Relaxed surfaces of Zr5Sc2GeS14 (P-1)

Miller indices refer to the conventional cell with roughly a = 9.7 Å, b = 9.7 Å, c = 6.3 Å, alpha = 83.7°, beta = 109.2°, gamma = 120.0°. A slab's termination, or an adsorbate's site, needn't be the most stable one. Unless it was free, the lattice is the bulk crystal's, which may come from another functional.

A (001) slab (4 Ge, 56 S, 8 Sc and 20 Zr atoms), relaxed in r2SCAN with the first 30 atoms held:
88
Lattice="9.7745 0 0 0.0261 16.9408 0 0 0 27.5304" pbc="T T F"
S 6.952 3.26 12.047
S 9.732 5.628 12.042
S 2.078 11.73 12.047
S 4.858 14.099 12.042
S 4.105 0.871 12.122
S 0.676 2.095 12.059
S 3.378 4.433 12.072
S 6.249 6.867 12.06
S 2.775 8.125 12.098
S 9.005 9.341 12.122
S 5.576 10.565 12.059
S 8.278 12.904 12.072
S 1.374 15.338 12.06
S 7.675 16.595 12.098
Ge 2.713 2.471 13.765
Ge 7.613 10.941 13.765
S 1.321 4.07 15.409
S 7.551 5.287 15.433
S 6.221 12.541 15.409
S 2.677 13.757 15.433
S 2.048 0.508 15.459
S 8.248 1.681 15.483
S 4.749 2.846 15.471
S 4.077 6.544 15.47
S 0.594 7.783 15.489
S 6.948 8.978 15.459
S 3.374 10.152 15.483
S 9.65 11.317 15.471
S 8.978 15.015 15.47
S 5.494 16.253 15.489
Ge 4.156 0.853 7.885
S 2.795 2.391 9.115
S 7.645 10.922 9.141
S 9.695 0.048 9.235
S 6.186 1.207 9.184
S 9.024 3.624 9.171
S 5.51 4.886 9.206
S 2.052 6.116 9.209
S 8.382 7.288 9.212
S 4.82 8.494 9.201
S 1.359 9.673 9.216
S 4.108 12.131 9.167
S 0.668 13.382 9.199
S 6.939 14.624 9.229
S 3.534 15.841 9.155
Zr 6.28 12.486 10.471
Sc 2.031 0.406 10.647
Zr 1.303 4.175 10.564
Zr 7.57 5.306 10.587
Zr 4.193 6.548 10.647
Sc 6.952 8.913 10.578
Zr 3.418 10.084 10.593
Sc 9.709 11.323 10.573
Zr 9.102 14.979 10.62
Zr 8.364 1.689 10.69
Sc 4.859 2.883 10.669
Zr 0.622 7.737 10.675
Zr 2.701 13.644 10.688
Zr 5.582 16.11 10.808
Zr 4.77 14.243 16.723
Zr 1.962 11.723 16.841
Zr 7.651 16.708 16.842
Zr 6.908 3.328 16.937
Zr 9.704 5.674 16.856
Zr 6.133 6.863 16.883
Zr 2.756 8.105 16.943
Sc 5.467 10.529 16.862
Sc 8.295 13.005 16.883
Zr 1.25 15.373 16.91
Sc 0.617 2.088 16.957
Sc 3.374 4.498 16.953
Zr 9.022 9.237 16.966
Zr 4.046 0.925 17.059
S 9.658 0.03 18.332
S 8.967 3.739 18.314
S 5.506 4.918 18.33
S 1.944 6.123 18.318
S 8.274 7.296 18.321
S 4.816 8.525 18.324
S 4.14 12.204 18.346
S 0.631 13.364 18.295
S 3.413 15.728 18.301
S 6.218 1.281 18.363
S 2.681 2.489 18.39
S 1.302 9.787 18.359
S 7.531 11.021 18.415
S 6.818 14.511 18.376
Ge 6.17 12.559 19.645

A (2-31) slab (4 Ge, 56 S, 8 Sc and 20 Zr atoms), relaxed in r2SCAN with the first 44 atoms held:
88
Lattice="10.5484 0 0 3.1443 18.5998 0 0 0 23.1698" pbc="T T F"
S 5.429 5.306 10.144
S 0.025 0.005 10.183
S 7.981 2.71 10.206
S 2.843 7.934 10.175
Zr 8.179 10.638 10.174
S 10.768 10.631 10.24
S 8.238 13.223 10.216
S 5.693 15.906 10.203
Zr 3.17 16.008 10.215
S 5.449 0.148 10.286
Sc 5.392 2.722 10.272
Zr 2.834 5.389 10.263
Ge 8.108 5.389 10.263
S 8.236 8.069 10.319
Sc 10.825 8.056 10.254
S 5.643 10.774 10.343
Zr 5.642 13.37 10.311
S 3.12 13.472 10.323
S 11.123 16.155 10.31
Zr 8.038 0.141 10.352
S 2.826 2.844 10.351
S 10.788 5.472 10.382
S 5.383 2.695 12.847
S 2.86 5.394 12.827
S 8.264 10.696 12.788
S 5.677 13.324 12.819
Zr 11.013 16.027 12.818
S 7.928 0.013 12.86
Zr 2.86 2.797 12.859
S 8.283 5.537 12.929
Sc 8.226 8.112 12.916
S 10.815 8.099 12.85
Zr 5.669 10.778 12.907
Ge 10.943 10.778 12.907
Sc 3.111 13.445 12.898
S 3.054 16.02 12.884
Zr 5.332 0.16 12.954
S 2.81 0.262 12.967
S 10.813 2.944 12.953
Zr 10.872 5.53 12.996
S 5.66 8.233 12.995
S 3.074 10.861 13.026
S 11.07 13.458 12.963
S 8.477 16.163 12.987
S 5.074 7.528 6.701
S 10.616 13.012 6.949
S 10.389 2.373 6.957
S 5.714 18.333 7.188
S 2.808 10.457 7.346
S 8.176 15.856 7.36
S 5.475 2.78 7.582
S 10.861 8.139 7.627
Zr 0.049 0.126 7.748
Sc 8.057 2.703 7.724
Zr 5.411 5.307 7.686
Zr 2.861 8.021 7.726
S 8.285 10.732 7.694
S 5.789 13.337 7.672
Sc 5.678 15.863 7.721
S 3.126 16.108 7.706
Ge 8.06 18.248 7.663
S 8.032 0.093 7.788
S 7.936 5.262 7.764
S 2.778 5.355 7.783
Zr 10.979 10.704 7.766
Zr 8.33 13.316 7.79
Sc 2.825 0.305 15.448
Zr 10.721 2.851 15.38
Zr 8.072 5.463 15.404
Zr 5.642 8.147 15.443
S 5.724 10.812 15.387
S 11.116 10.905 15.406
Sc 10.994 13.465 15.446
Zr 8.454 16.041 15.421
S 11.02 16.075 15.381
S 5.377 0.06 15.464
S 2.714 2.831 15.497
S 10.766 5.435 15.476
S 8.19 8.028 15.543
Zr 3.092 10.861 15.483
Ge 3.587 16.52 15.507
S 3.028 13.388 15.588
S 0.327 0.311 15.809
S 5.695 5.711 15.824
S 5.933 16.435 15.981
S 8.435 3.156 16.221
S 8.662 13.795 16.213
S 3.429 8.64 16.469

A (121) slab (4 Ge, 56 S, 8 Sc and 20 Zr atoms), relaxed in r2SCAN with the first 44 atoms held:
88
Lattice="13.4761 0 0 5.5993 14.6044 0 0 0 23.1461" pbc="T T F"
S 13.75 13.411 10.136
S 5.085 0.946 10.232
S 2.074 3.05 10.196
S 12.506 5.109 10.191
Zr 15.014 5.5 10.208
S 9.414 7.247 10.218
Sc 11.974 7.628 10.249
S 6.433 9.274 10.172
Zr 8.96 9.823 10.185
S 16.743 11.346 10.202
Zr 7.636 1.423 10.303
S 10.144 1.814 10.319
Zr 4.587 3.462 10.255
S 7.099 3.873 10.314
S 4.089 5.977 10.279
S 11.506 10.181 10.309
Ge 14.125 10.764 10.255
Zr 5.813 11.705 10.326
S 8.34 12.254 10.338
Sc 16.276 13.9 10.262
S 18.835 14.281 10.293
S 14.499 8.116 10.375
S 7.676 1.394 12.827
Zr 10.184 1.786 12.843
S 15.079 5.559 12.808
Zr 4.131 6.108 12.82
S 11.913 7.632 12.838
S 8.921 9.697 12.771
S 16.32 13.94 12.832
S 12.736 2.263 12.914
S 4.585 3.532 12.853
Sc 7.144 3.913 12.884
S 6.677 6.467 12.944
Ge 9.295 7.049 12.891
Sc 11.446 10.186 12.898
S 14.005 10.567 12.928
S 5.854 11.836 12.867
Zr 8.406 12.313 12.938
Zr 18.833 14.352 12.891
S 2.27 0.159 12.95
S 9.669 4.402 13.01
Zr 14.459 7.991 12.962
S 3.511 8.54 12.974
S 10.914 12.705 12.955
S 4.049 9.122 6.891
S 11.386 13.286 6.866
S 7.021 6.94 7.04
S 13.152 2.615 7.179
S 10.01 4.75 7.218
S 2.537 0.605 7.326
S 16.208 13.83 7.577
Ge 0.169 0.304 7.652
Sc 2.09 3.062 7.709
S 4.627 3.351 7.687
S 14.926 5.537 7.687
S 11.912 7.532 7.66
Zr 6.321 9.204 7.688
S 8.927 9.679 7.667
S 14.235 10.935 7.748
Sc 16.793 11.31 7.713
Zr 13.726 13.387 7.704
Zr 5.075 0.833 7.789
S 7.582 1.364 7.763
Zr 12.362 5.052 7.782
Zr 9.356 7.068 7.762
S 5.876 11.818 7.804
S 4.068 5.995 15.342
Sc 2.254 0.147 15.437
S 10.238 1.844 15.383
Zr 12.745 2.376 15.357
Zr 9.694 4.427 15.443
Sc 6.626 6.503 15.433
S 9.184 6.879 15.398
Zr 14.063 10.745 15.385
Zr 11.058 12.761 15.364
Ge 4.175 2.905 15.494
S 14.493 8.135 15.479
Zr 3.623 8.61 15.458
S 11.507 10.281 15.487
S 8.493 12.277 15.459
S 18.793 14.462 15.459
S 7.211 3.984 15.57
S 1.807 2.604 15.82
S 13.41 13.063 15.928
S 4.668 0.594 15.967
S 16.399 10.873 16.106
S 12.034 4.528 16.28
S 5.894 8.691 16.255

A (1-21) slab (3 Ge, 42 S, 6 Sc and 15 Zr atoms), relaxed in r2SCAN with the first 24 atoms held:
66
Lattice="10.5484 0 0 0.31 13.4725 0 0 0 26.3069" pbc="T T F"
S 8.289 10.547 11.15
S 0.335 12.974 11.507
S 5.759 13.094 11.635
Zr 8.348 13.074 11.699
Sc 5.392 2.149 12.127
S 7.981 2.149 12.061
S 2.826 2.253 12.229
S 5.429 4.708 12.509
Zr 2.834 4.766 12.642
Ge 8.108 4.766 12.642
S 0.239 4.823 12.775
S 2.843 7.279 13.055
Sc 0.276 7.382 13.156
S 8.236 7.382 13.223
Zr 8.179 9.929 13.584
S 10.768 9.909 13.648
S 5.643 10.03 13.777
S 8.238 12.457 14.133
Zr 5.642 12.582 14.255
S 3.12 12.68 14.287
S 5.383 1.617 14.647
Zr 2.86 1.715 14.679
S 0.265 1.84 14.8
S 2.86 4.267 15.157
S 5.891 6.189 7.61
S 2.894 8.342 8.078
S 5.366 10.879 8.145
Zr 5.281 8.372 8.363
S 0.335 11.03 8.553
Sc 2.852 10.865 8.68
S 2.937 13.351 8.678
S 10.446 2.461 8.822
Ge 5.3 13.195 9.029
Zr 0.065 0.101 9.164
S 8.054 0.061 9.165
S 5.544 2.719 9.513
Sc 8.125 2.614 9.639
Zr 5.568 5.184 9.911
S 2.904 5.26 10.121
S 8.066 5.115 10.237
Zr 2.732 7.723 10.622
S 0.229 7.901 10.613
S 5.367 7.794 10.662
Zr 0.294 10.375 11.015
S 2.809 10.318 11.079
Zr 0.368 4.447 15.378
S 8.306 4.36 15.417
S 0.344 6.913 15.67
Sc 8.351 7.006 15.761
S 5.766 6.952 15.907
S 8.196 9.508 16.13
Ge 0.722 9.926 16.286
Zr 5.632 9.534 16.431
S 3.04 9.733 16.438
S 5.671 12.072 16.727
Sc 3.118 12.235 16.717
Zr 0.209 1.264 17.138
S 0.656 12.185 17.177
S 2.743 1.25 17.252
S 0.3 3.779 17.819
Zr 8.243 3.808 17.801
S 8.448 1.395 18.002
S 8.519 6.434 18.281
Zr 6.123 6.558 18.261
S 5.941 4.162 18.667
S 5.556 8.847 18.824

A (1-20) slab (3 Ge, 42 S, 6 Sc and 15 Zr atoms), relaxed in r2SCAN with the first 28 atoms held:
66
Lattice="6.6383 0 0 -1.3378 16.0698 0 0 0 29.9115" pbc="T T F"
S 1.156 7.711 12.017
Sc 4.231 12.599 12.228
S 2.035 1.43 12.363
S 2.171 11.124 12.686
Zr 0 0 12.91
S 3.13 4.946 13.134
S 3.266 14.64 13.457
Sc 1.069 3.471 13.592
S 4.145 8.359 13.804
S 5.645 2.029 14.194
Zr 2.004 6.984 14.268
S 5.231 11.829 14.473
S 0 5.472 14.84
Zr 3.193 10.431 15.055
S -0.302 15.294 15.124
Ge 4.386 4.103 15.341
S 1.099 8.982 15.559
Zr 4.242 13.845 15.628
S 2.134 2.734 15.843
S 2.204 12.447 16.21
Zr 0.131 1.222 16.414
S 3.128 6.177 16.488
S 3.29 15.917 16.879
Sc 1.065 4.735 17.091
S 4.169 9.636 17.225
S 5.643 3.26 17.549
Zr 2.135 8.206 17.773
S 5.264 13.152 17.996
S 4.628 9.525 7.069
S 1.38 6.442 8.336
Zr 3.134 8.108 8.303
S -0.325 12.853 8.285
S 1.338 0.455 8.402
Sc 4.356 11.307 8.781
S 2.136 10.012 9.414
Zr 5.279 14.862 9.523
S 3.079 3.539 9.619
S 3.211 13.369 9.835
Zr 1.161 2.16 10.215
S 4.232 7.173 10.249
Ge 0.777 12.121 10.286
Zr 2.103 5.556 10.541
S 5.576 0.759 10.776
S 5.321 10.619 10.967
S 0.078 4.21 11.234
Zr 3.206 9.109 11.648
S -0.282 14.082 11.612
S 0.005 6.799 18.26
Sc 3.249 11.698 18.4
S 0.998 0.614 18.719
S 1.093 10.194 19.004
Zr 4.235 15.282 19.231
S 1.975 4.009 19.396
S 2.147 13.682 19.682
Zr 6.411 2.7 19.814
S 3.112 7.422 19.961
Zr 0.867 6.061 20.418
Ge -0.166 12.439 20.446
S 4.714 1.088 20.538
S 4.254 10.814 20.71
Zr 2.03 9.436 21.114
S 5.798 4.528 21.294
S 5.226 14.235 21.461
Sc 3.209 12.779 21.663
S 0.536 7.844 22.14
S 1.236 11.509 22.425
